Relaxed structures from a DFT study of the reaction O-Hf(OEt)3* + H2O → O-Hf(OH)(OEt)2* + EtOH (co-reactant's ligand exchange; following O-H* + Hf(OEt)4 → O-Hf(OEt)3* + EtOH; the grafted Hf is bonded to one O and one OH of the surface) on α-cristobalite SiO2(101) with 4.9 single silanols per nm²

They can include metastable forms and reference structures, such as a clean host or a free molecule. Learned potentials proposed many of the starting structures, and made any amorphous part.

A slab (C4H26HfO67Si32), relaxed in r2SCAN+rVV10 with the first 40 atoms held:
130
Lattice="12.8567 0 0 -2.0524 12.6918 0 0 0 27.5" pbc="T T F"
H 7.08 2.814 6
H 3.353 5.987 6
H -0.375 9.16 6
H 8.755 12.333 6
H 1.73 0.184 6.474
H 10.859 3.357 6.474
H 7.132 6.53 6.474
H 3.405 9.703 6.474
O 5.86 1.102 7.332
O 2.133 4.275 7.332
O 11.262 7.448 7.332
O 7.535 10.621 7.332
Si 6.589 2.542 7.355
Si 2.862 5.715 7.355
Si -0.866 8.888 7.355
Si 8.264 12.061 7.355
Si 2.254 0.295 7.843
O 9.267 0.518 7.773
Si 11.383 3.467 7.843
O 5.539 3.691 7.773
Si 7.656 6.64 7.843
O 1.812 6.864 7.773
Si 3.929 9.813 7.843
O 10.941 10.037 7.773
O 0 2.816 7.898
O 9.129 5.989 7.898
O 5.402 9.162 7.898
O 1.675 12.335 7.898
Si 5.232 0.017 8.345
O 2.383 1.84 8.29
Si 1.505 3.19 8.345
O 11.512 5.013 8.29
Si 10.634 6.363 8.345
O 7.785 8.186 8.29
Si 6.907 9.536 8.345
O 4.058 11.358 8.29
O 7.806 2.577 8.414
O 4.078 5.75 8.414
O 0.351 8.923 8.414
O 9.481 12.096 8.414
Si 1.65 8.062 8.85
Si 9.107 1.72 8.852
O 10.406 2.677 8.864
Si 5.379 4.892 8.851
O 6.68 5.85 8.862
O 2.951 9.021 8.863
Si 10.782 11.237 8.854
O -0.776 12.196 8.863
O 5.218 0.681 9.816
O 1.521 3.842 9.817
O 10.652 7.004 9.825
O 6.911 10.183 9.826
O 5.206 4.312 10.349
O 1.46 7.448 10.33
O 8.937 1.141 10.354
O 10.604 10.657 10.351
O 0.06 2.196 11.246
Si 4.547 0.464 11.266
Si 0.842 3.615 11.256
O 9.176 5.375 11.26
Si 9.978 6.783 11.267
O 5.458 8.544 11.262
Si 6.256 9.949 11.279
O 1.719 11.739 11.26
O 3.554 1.68 11.636
O -0.18 4.826 11.576
O 8.975 8.005 11.592
O 5.243 11.158 11.642
Si 9.417 1.374 11.885
Si 5.671 4.549 11.883
Si 1.939 7.694 11.858
Si 11.093 10.878 11.883
O 3.406 7.074 12.12
O -0.302 10.261 12.145
O 10.88 0.767 12.17
O 9.52 2.944 12.239
O 7.134 3.926 12.166
O 5.806 6.119 12.226
O 2.068 9.266 12.161
O -1.651 12.452 12.23
O 5.755 0.499 12.35
Si 12.436 1.138 12.383
O 1.993 3.655 12.386
Si 8.681 4.315 12.387
O 11.134 6.802 12.4
Si 4.944 7.476 12.378
O 7.424 9.979 12.397
Si 1.256 10.647 12.381
Si -0.393 5.941 12.734
Si 8.753 9.122 12.747
Si 5.01 12.333 12.72
O 8.354 0.6 12.837
Si 3.32 2.815 12.782
O 4.606 3.802 12.839
O 0.878 6.935 12.822
O 10.023 10.118 12.836
O 1.602 11.235 13.822
O -0.164 1.796 13.852
O 8.921 4.963 13.864
O 5.14 8.12 13.857
H 0.753 1.784 14.166
O 2.978 2.18 14.224
H 9.838 4.941 14.176
O -0.738 5.215 14.152
H 6.04 8.121 14.206
O 8.413 8.404 14.168
O 4.608 11.702 14.189
H 6.351 2.151 14.327
H -0.296 4.381 14.346
H 8.821 7.551 14.348
H 5.052 10.929 14.562
H 3.724 1.789 14.755
H -1.055 11.957 14.953
O 5.026 1.043 15.446
C 6.152 1.914 15.378
Hf 2.543 11.805 15.46
H -0.931 10.299 15.551
H 5.021 3.709 15.75
H 7.033 1.396 15.772
C -1.191 11.322 15.83
H 6.755 3.855 16.064
H 10.611 11.346 16.11
C 5.893 3.189 16.15
O 3.757 10.527 16.332
O 1.036 11.809 16.62
H 3.573 9.919 17.048
C -0.324 11.807 16.975
H 5.717 2.975 17.206
H 1.444 0.133 17.267
H -0.454 11.166 17.855

A slab (C4H26HfO67Si32), relaxed in r2SCAN+rVV10 with the first 40 atoms held:
130
Lattice="12.8567 0 0 -2.0524 12.6918 0 0 0 27.5" pbc="T T F"
H 7.08 2.814 6
H 3.353 5.987 6
H -0.375 9.16 6
H 8.755 12.333 6
H 1.73 0.184 6.474
H 10.859 3.357 6.474
H 7.132 6.53 6.474
H 3.405 9.703 6.474
O 5.86 1.102 7.332
O 2.133 4.275 7.332
O 11.262 7.448 7.332
O 7.535 10.621 7.332
Si 6.589 2.542 7.355
Si 2.862 5.715 7.355
Si -0.866 8.888 7.355
Si 8.264 12.061 7.355
Si 2.254 0.294 7.843
O 9.266 0.518 7.774
Si 11.383 3.467 7.843
O 5.539 3.691 7.774
Si 7.656 6.64 7.843
O 1.812 6.864 7.774
Si 3.929 9.813 7.843
O 10.942 10.037 7.774
O 0 2.816 7.898
O 9.129 5.989 7.898
O 5.402 9.162 7.898
O 1.675 12.335 7.898
Si 5.232 0.017 8.345
O 2.383 1.84 8.29
Si 1.505 3.19 8.345
O 11.512 5.013 8.29
Si 10.634 6.363 8.345
O 7.785 8.186 8.29
Si 6.907 9.536 8.345
O 4.058 11.358 8.29
O 7.806 2.577 8.414
O 4.078 5.75 8.414
O 0.351 8.923 8.414
O 9.48 12.096 8.414
Si 9.108 1.72 8.849
Si 1.648 8.062 8.848
Si 10.78 11.238 8.849
O 10.407 2.677 8.864
Si 5.377 4.893 8.855
O 6.68 5.847 8.863
O 2.951 9.019 8.865
O -0.774 12.193 8.863
O 5.252 0.679 9.818
O 1.543 3.835 9.822
O 10.635 7.002 9.829
O 6.927 10.149 9.838
O 8.947 1.133 10.349
O 1.436 7.456 10.329
O 10.577 10.664 10.343
O 5.185 4.33 10.358
O 0.093 2.172 11.231
O 1.775 11.683 11.2
Si 4.584 0.42 11.26
Si 0.88 3.588 11.266
O 9.194 5.376 11.297
Si 9.994 6.784 11.292
O 5.484 8.513 11.322
Si 6.298 9.907 11.3
O 3.577 1.614 11.648
O -0.138 4.794 11.602
O 8.999 8.004 11.649
O 5.289 11.134 11.634
Si 1.946 7.662 11.85
Si 9.45 1.375 11.87
Si 5.677 4.528 11.89
Si -1.748 10.873 11.857
O -0.285 10.222 12.036
O 10.91 0.752 12.145
O 7.142 3.885 12.103
O 3.41 7.024 12.061
O 9.548 2.941 12.223
O 2.097 9.233 12.191
O -1.603 12.44 12.223
O 5.802 6.086 12.294
Si 1.258 10.61 12.309
O 5.774 0.432 12.368
Si 12.466 1.118 12.369
O 2.03 3.593 12.401
Si 8.676 4.294 12.39
O 11.178 6.784 12.392
Si 4.93 7.441 12.418
O 7.459 9.955 12.422
Si 5.067 12.315 12.7
O 8.386 0.603 12.827
Si 3.355 2.751 12.793
O 4.637 3.739 12.846
Si -0.367 5.914 12.752
O 0.905 6.913 12.836
Si 8.808 9.131 12.804
O 10.071 10.136 12.847
O -0.147 1.779 13.84
O 1.529 11.25 13.752
O 8.807 4.884 13.893
O 5.152 8.028 13.906
H 0.765 1.754 14.165
O 3.019 2.097 14.232
H 9.693 5.095 14.213
O -0.692 5.194 14.174
O 4.737 11.639 14.18
H -0.357 4.302 14.307
O 8.676 8.497 14.285
H 4.534 8.604 14.4
H 6.2 2.054 14.472
H 7.902 7.953 14.459
H 5.25 10.866 14.453
H 3.705 1.579 14.715
Hf 2.653 11.451 15.325
O 5.024 0.703 15.486
C 6.061 1.68 15.495
H -0.768 10.023 15.533
H -0.958 11.78 15.497
O 3.765 9.77 15.596
H 7.002 1.211 15.8
H 4.788 3.309 16.102
C -0.962 10.903 16.149
H 3.497 9.154 16.283
C 5.715 2.828 16.418
H 6.512 3.575 16.393
H 10.898 10.801 16.581
O 1.373 11.163 16.697
C 0.079 11.041 17.241
H 5.593 2.477 17.444
H 0.062 10.167 17.901
H -0.122 11.924 17.858

A slab (C4H26HfO67Si32), relaxed in r2SCAN+rVV10 with the first 40 atoms held:
130
Lattice="12.8567 0 0 -2.0524 12.6918 0 0 0 27.5" pbc="T T F"
H 7.08 2.814 6
H 3.353 5.987 6
H -0.375 9.16 6
H 8.755 12.333 6
H 1.73 0.184 6.474
H 10.859 3.357 6.474
H 7.132 6.53 6.474
H 3.405 9.703 6.474
O 5.86 1.102 7.332
O 2.133 4.275 7.332
O 11.262 7.448 7.332
O 7.535 10.621 7.332
Si 6.589 2.542 7.355
Si 2.862 5.715 7.355
Si -0.866 8.888 7.355
Si 8.264 12.061 7.355
Si 2.254 0.294 7.843
O 9.266 0.518 7.774
Si 11.383 3.467 7.843
O 5.539 3.691 7.774
Si 7.656 6.64 7.843
O 1.812 6.864 7.774
Si 3.929 9.813 7.843
O 10.942 10.037 7.774
O 0 2.816 7.898
O 9.129 5.989 7.898
O 5.402 9.162 7.898
O 1.675 12.335 7.898
Si 5.232 0.017 8.345
O 2.383 1.84 8.29
Si 1.505 3.19 8.345
O 11.512 5.013 8.29
Si 10.634 6.363 8.345
O 7.785 8.186 8.29
Si 6.907 9.536 8.345
O 4.058 11.358 8.29
O 7.806 2.577 8.414
O 4.078 5.75 8.414
O 0.351 8.923 8.414
O 9.48 12.096 8.414
Si 9.11 1.722 8.846
Si 5.378 4.891 8.85
O 10.408 2.681 8.861
O 6.678 5.85 8.864
Si 1.65 8.065 8.855
O 2.953 9.019 8.866
Si 10.773 11.237 8.851
O -0.774 12.185 8.867
O 5.262 0.62 9.845
O 1.546 3.83 9.823
O 10.679 7.02 9.815
O 6.883 10.172 9.832
O 8.955 1.149 10.342
O 5.196 4.293 10.34
O 10.509 10.673 10.34
O 1.465 7.487 10.356
O 0.15 2.112 11.23
O 9.18 5.368 11.184
Si 9.994 6.763 11.244
Si 4.624 0.382 11.309
Si 0.893 3.55 11.264
O 5.457 8.562 11.336
Si 6.259 9.975 11.307
O 1.765 11.669 11.3
O 3.609 1.603 11.629
O -0.155 4.732 11.601
O 8.989 7.973 11.587
O 5.281 11.192 11.698
Si 9.445 1.406 11.864
Si 5.69 4.515 11.865
Si 1.925 7.673 11.898
O -0.34 10.171 11.948
Si 11.051 10.83 11.856
O 10.904 0.769 12.13
O 7.165 3.91 12.112
O 9.594 2.982 12.197
O 5.801 6.09 12.201
O 3.402 7.07 12.153
Si 8.706 4.32 12.331
O 2.019 9.228 12.319
O -1.653 12.383 12.28
Si 12.46 1.092 12.374
O 2.052 3.593 12.393
O 11.15 6.73 12.377
Si 4.949 7.445 12.392
O 7.465 9.975 12.382
Si 1.16 10.606 12.364
O 5.76 0.406 12.455
Si -0.39 5.862 12.736
Si 8.75 9.078 12.747
O 8.362 0.713 12.816
Si 3.381 2.742 12.755
O 4.648 3.745 12.833
O 0.878 6.862 12.835
Si 5.096 12.338 12.849
O 10.045 10.044 12.855
O -0.156 1.792 13.83
O 8.93 5.018 13.792
O 1.227 11.216 13.85
O 5.153 7.994 13.919
H 9.832 4.959 14.136
O 8.367 8.326 14.141
H 0.751 1.744 14.166
O 3.031 2.063 14.196
O -0.733 5.136 14.157
H 6.07 8.14 14.196
H -0.415 4.231 14.267
H 8.706 7.432 14.263
O 5.083 11.789 14.346
H 3.542 1.293 14.465
H 11.46 8.23 14.552
H 4.555 11.028 14.677
H 4.054 9.044 14.94
O 3.619 9.816 15.338
C 11.332 8.105 15.629
Hf 1.793 10.456 15.582
H 10.702 7.231 15.807
H 0.305 7.01 15.929
H 10.818 8.987 16.014
O 0.662 9.015 16.051
C -0.183 7.915 16.302
H 2.602 1.626 16.779
O 1.766 11.907 16.824
H 1.471 0.388 17.356
H -0.305 7.812 17.385
C 2.361 0.966 17.614
C 3.523 0.043 17.924
H 4.418 0.624 18.169
H 2.128 1.585 18.482
H 1.236 12.106 18.79
